Relaxed structures: Pm-3m K3OI(110) on Pnma Ca3AsN(100)

3 cells of K3OI(110) on 2 of Ca3AsN(100), with [1-11] along [010]; the film is strained by +4.3% and +4.0% in the plane and −2.2% along its normal. The learned potential PET-MAD placed the film on the substrate, for up to three pairs of terminations. DFT then relaxed up to 6 Å on each side of the interface, with the rest of the substrate held and the rest of the film rigid, and the same atoms of each slab alone.

The interface (28 As, 84 Ca, 15 I, 45 K, 28 N and 15 O atoms), relaxed in r2SCAN+rVV10:
215
Lattice="0 9.4959 0 -13.3986 0 0 0 0 56" pbc="T T F"
Ca -7.816 0.003 7.456
Ca -1.116 0.003 7.456
Ca -12.214 4.774 7.542
Ca -5.515 4.774 7.542
Ca -10.19 2.331 8.635
Ca -3.49 2.331 8.635
N -9.724 9.48 8.6
N -3.025 9.48 8.6
N -10.305 4.74 8.669
N -3.606 4.74 8.669
Ca -9.93 7.116 8.668
Ca -3.23 7.116 8.668
As -13.325 2.322 8.862
As -6.625 2.322 8.862
As -13.395 7.115 8.888
As -6.695 7.115 8.888
Ca -8.221 4.609 10.057
Ca -1.522 4.609 10.057
Ca -11.745 9.379 10.262
Ca -5.046 9.379 10.262
Ca -8.408 0.146 10.466
Ca -1.708 0.146 10.466
Ca -11.526 4.861 10.648
Ca -4.826 4.861 10.648
Ca -13.172 2.372 12.042
As -10.049 2.382 11.957
Ca -6.473 2.372 12.042
As -3.35 2.382 11.957
N -6.735 4.745 12.046
N -0.036 4.745 12.046
Ca -6.896 7.112 12.002
Ca -0.197 7.112 12.002
As -10.073 7.176 12.077
As -3.374 7.176 12.077
N -13.391 9.489 12.06
N -6.692 9.489 12.06
Ca -8.574 0.17 13.49
Ca -1.874 0.17 13.49
Ca -8.574 4.578 13.49
Ca -1.874 4.578 13.49
Ca -11.923 4.918 13.889
Ca -5.224 4.918 13.889
Ca -11.923 9.326 13.889
Ca -5.224 9.326 13.889
As -6.706 2.374 15.276
As -0.006 2.374 15.276
Ca -9.815 7.122 15.333
Ca -3.116 7.122 15.333
N -10.049 0 15.362
N -3.35 0 15.362
Ca -10.283 2.374 15.391
Ca -3.583 2.374 15.391
N -10.049 4.748 15.362
N -3.35 4.748 15.362
As -13.392 7.122 15.448
As -6.693 7.122 15.448
Ca -8.175 0.17 16.835
Ca -1.475 0.17 16.835
Ca -8.175 4.578 16.835
Ca -1.475 4.578 16.835
Ca -11.524 4.918 17.234
Ca -4.825 4.918 17.234
Ca -11.524 9.326 17.234
Ca -4.825 9.326 17.234
As -10.043 2.374 18.621
As -3.343 2.374 18.621
N -6.699 0 18.707
N 0 0 18.707
Ca -13.165 2.374 18.736
Ca -6.466 2.374 18.736
N -6.699 4.748 18.707
N 0 4.748 18.707
Ca -6.933 7.122 18.678
Ca -0.234 7.122 18.678
As -10.055 7.122 18.793
As -3.356 7.122 18.793
Ca -8.574 0.17 20.18
Ca -1.874 0.17 20.18
Ca -8.574 4.578 20.18
Ca -1.874 4.578 20.18
Ca -11.923 4.918 20.579
Ca -5.224 4.918 20.579
Ca -11.923 9.326 20.579
Ca -5.224 9.326 20.579
As -6.706 2.374 21.966
As -0.006 2.374 21.966
Ca -9.815 7.122 22.023
Ca -3.116 7.122 22.023
N -10.049 0 22.052
N -3.35 0 22.052
Ca -10.283 2.374 22.081
Ca -3.583 2.374 22.081
N -10.049 4.748 22.052
N -3.35 4.748 22.052
As -13.392 7.122 22.138
As -6.693 7.122 22.138
Ca -8.175 0.17 23.525
Ca -1.475 0.17 23.525
Ca -8.175 4.578 23.525
Ca -1.475 4.578 23.525
Ca -11.524 4.918 23.924
Ca -4.825 4.918 23.924
Ca -11.524 9.326 23.924
Ca -4.825 9.326 23.924
As -10.025 2.348 25.288
As -3.339 2.308 25.304
Ca -13.166 2.373 25.349
Ca -0.319 7.117 25.337
N -6.7 0.009 25.407
Ca -6.437 2.387 25.399
N -6.662 4.756 25.396
N 0.001 4.755 25.356
As -10.02 7.144 25.441
Ca -6.88 7.127 25.392
N -0.014 9.492 25.352
As -3.386 7.101 25.465
Ca -1.893 4.464 26.772
Ca -8.491 4.59 26.879
Ca -8.448 0.215 26.966
Ca -11.823 9.229 27.024
Ca -1.731 0.2 27.07
Ca -11.968 4.986 27.298
Ca -5.184 9.404 27.269
Ca -5.21 4.847 27.36
Ca -10.429 2.432 28.374
As -0.084 2.445 28.392
As -6.686 2.453 28.516
Ca -9.83 7.142 28.477
Ca -3.01 7.119 28.47
As -0.049 7.21 28.593
N -10.017 4.766 28.672
N -10.324 0.079 28.782
N -3.101 4.729 28.815
As -6.813 7.109 28.776
Ca -3.502 2.293 28.936
N -3.476 9.403 28.878
Ca -1.098 4.707 29.868
Ca -12.448 0.235 30
Ca -8.348 4.488 30.214
K -8.201 0.355 30.309
Ca -4.966 8.87 30.555
K -4.776 5.179 30.845
K -11.317 7.156 31.339
K -1.793 8.735 31.707
O -12.65 0.12 32.105
O -4.521 7.523 32.215
K -11.054 2.509 32.296
O -8.73 4.384 32.38
I -4.148 2.211 32.54
K -6.977 6.394 32.64
I -0.103 5.248 32.888
I -8.988 8.96 33.252
K -7.576 2.604 34.091
K -3.263 5.749 34.267
K -1.22 2.458 34.427
K -10.008 5.637 34.423
K -5.411 8.998 34.368
K -12.233 8.811 34.474
I -11.174 2.528 36.123
O -2.223 4.104 36.139
I -6.588 5.742 36.147
O -6.599 1.012 36.194
K -4.454 2.591 36.194
I -2.163 8.847 36.154
K -13.351 5.667 36.281
O -11.132 7.206 36.251
K -8.837 8.924 36.432
K -7.755 2.534 38.012
K -1.056 2.534 38.012
K -9.988 5.7 38.012
K -3.289 5.7 38.012
K -12.221 8.865 38.012
K -5.522 8.865 38.012
O -13.338 0.952 39.831
K -11.104 2.534 39.831
I -4.405 2.534 39.831
O -8.871 4.117 39.831
I -13.338 5.7 39.831
K -6.638 5.7 39.831
O -4.405 7.282 39.831
I -8.871 8.865 39.831
K -2.172 8.865 39.831
K -7.755 2.534 41.649
K -1.056 2.534 41.649
K -9.988 5.7 41.649
K -3.289 5.7 41.649
K -12.221 8.865 41.649
K -5.522 8.865 41.649
O -6.638 0.952 43.468
I -11.104 2.534 43.468
K -4.405 2.534 43.468
O -2.172 4.117 43.468
K -13.338 5.7 43.468
I -6.638 5.7 43.468
O -11.104 7.282 43.468
K -8.871 8.865 43.468
I -2.172 8.865 43.468
K -7.825 2.633 45.094
K -3.358 5.798 45.094
K -12.291 8.963 45.094
K -1.172 2.695 45.506
K -10.105 5.86 45.506
K -5.639 9.026 45.506
O -13.318 0.919 46.991
K -11.302 2.812 47.048
O -8.852 4.085 46.991
K -6.836 5.978 47.048
O -4.386 7.25 46.991
K -2.37 9.143 47.048
I -4.569 2.776 47.088
I -0.102 5.941 47.088
I -9.035 9.106 47.088
K -7.797 2.604 48.559
K -3.331 5.769 48.559
K -12.264 8.934 48.559

The strained slab of Pm-3m K3OI(110) alone (15 I, 45 K and 15 O atoms), relaxed in r2SCAN+rVV10:
75
Lattice="0 9.4959 0 -13.3986 0 0 0 0 30.72" pbc="T T F"
K -7.803 2.631 6.644
K -3.352 5.782 6.647
K -12.277 8.943 6.646
I -4.573 2.781 8.077
I -0.113 5.946 8.075
I -9.041 9.121 8.075
O -13.315 0.916 8.208
K -11.288 2.796 8.169
O -8.85 4.089 8.21
K -6.836 5.985 8.183
O -4.386 7.251 8.21
K -2.359 9.129 8.172
K -1.177 2.707 9.688
K -10.123 5.869 9.689
K -5.638 9.05 9.69
K -7.85 2.656 10.112
K -3.379 5.82 10.11
K -12.312 8.99 10.115
O -6.648 0.958 11.722
K -4.402 2.529 11.734
O -2.181 4.123 11.722
K -13.34 5.696 11.733
O -11.115 7.288 11.722
K -8.865 8.853 11.731
I -11.151 2.589 11.751
I -6.68 5.751 11.757
I -2.217 8.918 11.753
K -7.766 2.538 13.543
K -1.067 2.538 13.543
K -9.999 5.703 13.543
K -3.3 5.703 13.543
K -12.232 8.868 13.543
K -5.533 8.868 13.543
O -13.349 0.955 15.362
K -11.116 2.538 15.362
I -4.416 2.538 15.362
O -8.883 4.121 15.362
I -13.349 5.703 15.362
K -6.65 5.703 15.362
O -4.416 7.286 15.362
I -8.883 8.868 15.362
K -2.183 8.868 15.362
K -7.766 2.538 17.18
K -1.067 2.538 17.18
K -9.999 5.703 17.18
K -3.3 5.703 17.18
K -12.232 8.868 17.18
K -5.533 8.868 17.18
O -6.65 0.955 18.999
I -11.116 2.538 18.999
K -4.416 2.538 18.999
O -2.183 4.121 18.999
K -13.349 5.703 18.999
I -6.65 5.703 18.999
O -11.116 7.286 18.999
K -8.883 8.868 18.999
I -2.183 8.868 18.999
K -7.836 2.636 20.625
K -3.37 5.802 20.625
K -12.302 8.967 20.625
K -1.184 2.699 21.038
K -10.116 5.864 21.038
K -5.65 9.029 21.038
O -13.329 0.923 22.522
O -8.863 4.088 22.522
O -4.397 7.253 22.522
K -11.314 2.816 22.58
I -4.58 2.779 22.619
I -0.114 5.945 22.619
K -6.848 5.981 22.58
I -9.046 9.11 22.619
K -2.381 9.146 22.58
K -7.809 2.607 24.09
K -3.343 5.772 24.09
K -12.275 8.938 24.09

The interface (28 As, 84 Ca, 15 I, 45 K, 28 N and 15 O atoms), relaxed in r2SCAN+rVV10:
215
Lattice="0 9.4959 0 -13.3986 0 0 0 0 56" pbc="T T F"
Ca -12.067 4.791 7.476
Ca -5.368 4.791 7.476
Ca -12.066 9.459 7.475
Ca -5.367 9.459 7.475
N -10.178 4.778 8.632
N -3.478 4.778 8.632
Ca -9.724 7.122 8.588
Ca -3.025 7.122 8.588
N -10.178 9.465 8.631
N -3.478 9.465 8.631
Ca -9.992 2.374 8.669
Ca -3.293 2.374 8.669
As -13.2 2.375 8.772
As -6.501 2.375 8.772
As -13.272 7.126 8.846
As -6.572 7.126 8.846
Ca -8.108 0.105 9.981
Ca -1.409 0.105 9.981
Ca -8.109 4.642 9.982
Ca -1.409 4.642 9.982
Ca -11.462 4.881 10.592
Ca -4.763 4.881 10.592
Ca -11.464 9.361 10.591
Ca -4.764 9.361 10.591
As -10.001 2.375 11.889
As -3.301 2.375 11.889
Ca -13.212 2.374 11.957
Ca -6.512 2.374 11.957
N -6.713 4.754 11.968
N -0.013 4.754 11.968
Ca -6.927 7.122 11.959
Ca -0.228 7.122 11.959
N -6.712 9.49 11.967
N -0.013 9.49 11.967
As -10.034 7.123 12.083
As -3.335 7.123 12.083
Ca -8.574 0.17 13.417
Ca -1.874 0.17 13.417
Ca -8.574 4.578 13.417
Ca -1.874 4.578 13.417
Ca -11.923 4.918 13.816
Ca -5.224 4.918 13.816
Ca -11.923 9.326 13.816
Ca -5.224 9.326 13.816
As -6.706 2.374 15.203
As -0.006 2.374 15.203
N -10.049 0 15.289
N -3.35 0 15.289
Ca -10.283 2.374 15.318
Ca -3.583 2.374 15.318
N -10.049 4.748 15.289
N -3.35 4.748 15.289
Ca -9.815 7.122 15.26
Ca -3.116 7.122 15.26
As -13.392 7.122 15.375
As -6.693 7.122 15.375
Ca -8.175 0.17 16.762
Ca -1.475 0.17 16.762
Ca -8.175 4.578 16.762
Ca -1.475 4.578 16.762
Ca -11.524 4.918 17.161
Ca -4.825 4.918 17.161
Ca -11.524 9.326 17.161
Ca -4.825 9.326 17.161
As -10.043 2.374 18.548
As -3.343 2.374 18.548
N -6.699 0 18.634
N 0 0 18.634
N -6.699 4.748 18.634
N 0 4.748 18.634
Ca -6.933 7.122 18.605
Ca -0.234 7.122 18.605
Ca -13.165 2.374 18.663
Ca -6.466 2.374 18.663
As -10.055 7.122 18.72
As -3.356 7.122 18.72
Ca -8.574 0.17 20.107
Ca -1.874 0.17 20.107
Ca -8.574 4.578 20.107
Ca -1.874 4.578 20.107
Ca -11.923 4.918 20.506
Ca -5.224 4.918 20.506
Ca -11.923 9.326 20.506
Ca -5.224 9.326 20.506
As -6.706 2.374 21.893
As -0.006 2.374 21.893
Ca -9.815 7.122 21.95
Ca -3.116 7.122 21.95
N -10.049 0 21.979
N -3.35 0 21.979
Ca -10.283 2.374 22.008
Ca -3.583 2.374 22.008
N -10.049 4.748 21.979
N -3.35 4.748 21.979
As -13.392 7.122 22.065
As -6.693 7.122 22.065
Ca -8.175 0.17 23.452
Ca -1.475 0.17 23.452
Ca -8.175 4.578 23.452
Ca -1.475 4.578 23.452
Ca -11.524 4.918 23.851
Ca -4.825 4.918 23.851
Ca -11.524 9.326 23.851
Ca -4.825 9.326 23.851
As -10.042 2.383 25.198
As -3.384 2.353 25.182
N -6.676 0.017 25.334
N -0.015 0.003 25.301
Ca -13.163 2.362 25.272
Ca -6.462 2.381 25.335
N -6.688 4.744 25.345
N -0.002 4.725 25.303
As -10.02 7.123 25.279
Ca -6.843 7.13 25.302
Ca -0.252 7.113 25.309
As -3.405 7.117 25.377
Ca -8.633 4.656 26.642
Ca -8.564 0.13 26.748
Ca -1.952 0.197 26.708
Ca -1.931 4.481 26.74
Ca -12.055 4.84 27.263
Ca -12.069 9.397 27.298
Ca -5.292 9.393 27.316
Ca -5.313 4.855 27.379
Ca -10.019 7.183 28.27
As -0.092 2.32 28.4
Ca -10.258 2.381 28.372
Ca -3.165 7.032 28.411
As -6.908 2.376 28.537
As -0.197 7.093 28.451
N -10.062 0.04 28.562
N -10.023 4.791 28.612
As -6.962 7.202 28.566
N -3.233 4.678 28.663
N -3.248 9.465 28.723
Ca -3.693 2.385 28.869
Ca -1.294 0.017 29.843
Ca -8.153 4.834 29.779
Ca -1.198 4.528 29.978
Ca -8.394 0.048 30.121
K -4.895 8.666 30.916
K -11.824 6.208 30.963
K -11.996 2.611 31.516
K -6.756 2.402 31.807
O -0.18 4.593 31.96
O -8.214 0.396 32.311
I -3.525 2.287 32.294
K -2.563 5.831 32.491
I -9.126 4.888 32.823
I -0.011 8.879 32.777
O -4.606 7.183 32.982
K -7.034 7.701 32.956
K -10.148 8.648 34.102
K -5.385 5.172 34.343
K -12.452 5.566 34.273
K -3.339 8.805 34.377
K -1.04 2.311 34.472
K -8.057 2 34.612
I -11.228 2.302 36.138
O -6.705 3.726 36.098
O -11.143 7.076 36.05
O -2.188 0.79 36.227
K -4.448 2.23 36.184
I -2.178 5.43 36.188
K -8.951 5.462 36.203
K -13.383 8.648 36.236
I -6.767 8.598 36.318
K -7.803 2.297 37.997
K -1.104 2.297 37.997
K -12.27 5.463 37.997
K -5.57 5.463 37.997
K -10.037 8.628 37.997
K -3.337 8.628 37.997
O -8.92 0.715 39.815
K -11.153 2.297 39.815
I -4.454 2.297 39.815
O -13.386 3.88 39.815
I -8.92 5.463 39.815
K -2.221 5.463 39.815
O -4.454 7.045 39.815
I -13.386 8.628 39.815
K -6.687 8.628 39.815
K -7.803 2.297 41.634
K -1.104 2.297 41.634
K -12.27 5.463 41.634
K -5.57 5.463 41.634
K -10.037 8.628 41.634
K -3.337 8.628 41.634
O -2.221 0.715 43.452
I -11.153 2.297 43.452
K -4.454 2.297 43.452
O -6.687 3.88 43.452
K -8.92 5.463 43.452
I -2.221 5.463 43.452
O -11.153 7.045 43.452
K -13.386 8.628 43.452
I -6.687 8.628 43.452
K -7.873 2.199 45.079
K -12.34 5.364 45.079
K -3.407 8.529 45.079
K -1.221 2.136 45.491
K -5.687 5.302 45.491
K -10.154 8.467 45.491
O -8.901 0.747 46.976
K -11.351 2.019 47.033
O -13.367 3.912 46.976
K -2.419 5.185 47.033
O -4.434 7.078 46.976
K -6.885 8.35 47.033
I -4.617 2.056 47.072
I -9.084 5.221 47.072
I -0.151 8.386 47.072
K -7.846 2.228 48.544
K -12.312 5.393 48.544
K -3.38 8.559 48.544
